Relaxed structures: Fm-3m LiH(100) on Fm-3m NiO(100)

2 cells of LiH(100) on 1 of NiO(100), with [011] along [011]; the film is strained by +4.0% and +3.9% in the plane and −1.7% along its normal. The learned potential PET-MAD placed the film on the substrate, for up to three pairs of terminations. DFT then relaxed up to 6 Å on each side of the interface, with the rest of the substrate held and the rest of the film rigid, and the same atoms of each slab alone.

The interface (18 H, 18 Li, 18 Ni and 18 O atoms), relaxed in r2SCAN+rVV10:
72
Lattice="2.9364 0 0 0 5.8625 0 0 0 48" pbc="T T F"
O 1.466 1.442 6.792
Ni 2.934 2.907 6.807
O 1.465 4.373 6.792
Ni 2.934 5.839 6.804
Ni 1.465 1.441 8.903
O 2.933 2.906 8.924
Ni 1.466 4.372 8.903
O 2.934 5.838 8.921
O 1.467 1.441 11.024
Ni 2.935 2.906 11.006
O 1.467 4.372 11.024
Ni 2.935 5.838 11.005
Ni 1.468 1.44 13.115
O 0 2.906 13.115
Ni 1.468 4.371 13.115
O 0 5.837 13.115
O 1.468 1.445 15.19
Ni 0 2.911 15.19
O 1.468 4.376 15.19
Ni 0 5.842 15.19
Ni 1.468 1.45 17.264
O 0 2.916 17.264
Ni 1.468 4.382 17.264
O 0 5.847 17.264
O 1.469 1.452 19.355
Ni 0.001 2.917 19.361
O 1.469 4.383 19.355
Ni 0.001 5.849 19.361
Ni 1.471 1.456 21.444
Ni 1.471 4.387 21.444
O 0.003 2.921 21.462
O 0.003 5.852 21.462
O 1.472 1.459 23.485
O 1.472 4.39 23.485
Ni 0.004 2.922 23.576
Ni 0.004 5.853 23.576
Li 1.473 1.453 25.345
Li 1.473 4.384 25.345
H 0.005 2.92 25.373
H 0.005 5.851 25.373
H 1.475 1.452 27.419
Li 0.007 2.917 27.43
H 1.475 4.383 27.419
Li 0.006 5.848 27.43
Li 1.475 1.451 29.424
H 0.007 2.916 29.425
Li 1.475 4.382 29.424
H 0.007 5.848 29.425
H 1.476 1.45 31.406
Li 0.007 2.916 31.406
H 1.476 4.382 31.406
Li 0.007 5.847 31.406
Li 1.476 1.45 33.368
H 0.007 2.916 33.368
Li 1.476 4.382 33.368
H 0.007 5.847 33.368
H 1.476 1.45 35.33
Li 0.007 2.916 35.33
H 1.476 4.382 35.33
Li 0.007 5.847 35.33
Li 1.476 1.45 37.292
H 0.007 2.916 37.292
Li 1.476 4.382 37.292
H 0.007 5.847 37.292
H 1.475 1.45 39.24
Li 0.013 2.921 39.25
H 1.475 4.382 39.24
Li 0.013 5.852 39.25
Li 1.475 1.45 41.153
H 0.008 2.917 41.221
Li 1.475 4.381 41.153
H 0.008 5.848 41.221

The strained slab of Fm-3m LiH(100) alone (18 H and 18 Li atoms), relaxed in r2SCAN+rVV10:
36
Lattice="2.9364 0 0 0 5.8625 0 0 0 28.8" pbc="T T F"
H 0.007 2.915 6.528
H 0.007 5.846 6.528
Li 1.476 1.448 6.584
Li 1.475 4.38 6.584
H 1.476 1.449 8.508
Li 0.007 2.915 8.501
H 1.476 4.381 8.507
Li 0.008 5.846 8.501
Li 1.474 1.449 10.464
H 0.009 2.916 10.465
Li 1.475 4.38 10.464
H 0.009 5.847 10.465
H 1.477 1.45 12.42
Li 0.009 2.916 12.42
H 1.477 4.382 12.42
Li 0.009 5.847 12.42
Li 1.477 1.45 14.382
H 0.009 2.916 14.382
Li 1.477 4.382 14.382
H 0.009 5.847 14.382
H 1.477 1.45 16.344
Li 0.009 2.916 16.344
H 1.477 4.382 16.344
Li 0.009 5.847 16.344
Li 1.477 1.45 18.306
H 0.009 2.916 18.306
Li 1.477 4.382 18.306
H 0.009 5.847 18.306
H 1.477 1.45 20.254
Li 0.014 2.921 20.264
H 1.477 4.381 20.254
Li 0.014 5.852 20.264
Li 1.477 1.45 22.167
H 0.009 2.916 22.235
Li 1.477 4.381 22.167
H 0.009 5.847 22.235
